Relaxed surfaces of MgSe (F-43m)

Miller indices refer to the conventional cell with roughly a = 5.9 Å. A slab's termination, or an adsorbate's site, needn't be the most stable one. Unless it was free, the lattice is the bulk crystal's, which may come from another functional.

A (110) slab (10 Mg and 10 Se atoms), relaxed in r2SCAN+rVV10 with the first 4 atoms held:
20
Lattice="4.1882 0 0 0 5.9231 0 0 0 33.1671" pbc="T T F"
Mg 0 0 15.536
Se 2.094 1.481 15.536
Mg 2.094 2.962 17.631
Se 0 4.442 17.631
Se 2.094 1.591 7.007
Mg 0 0.37 7.556
Mg 2.094 2.95 9.155
Se 0 4.436 9.27
Se 2.094 1.491 11.31
Mg 0 5.921 11.374
Mg 2.094 2.949 13.426
Se 0 4.432 13.452
Se 2.094 1.471 19.715
Mg 0 5.91 19.741
Mg 2.094 2.96 21.793
Se 0 4.453 21.857
Se 2.094 1.475 23.897
Mg 0 5.911 24.012
Mg 2.094 3.331 25.612
Se 0 4.552 26.16
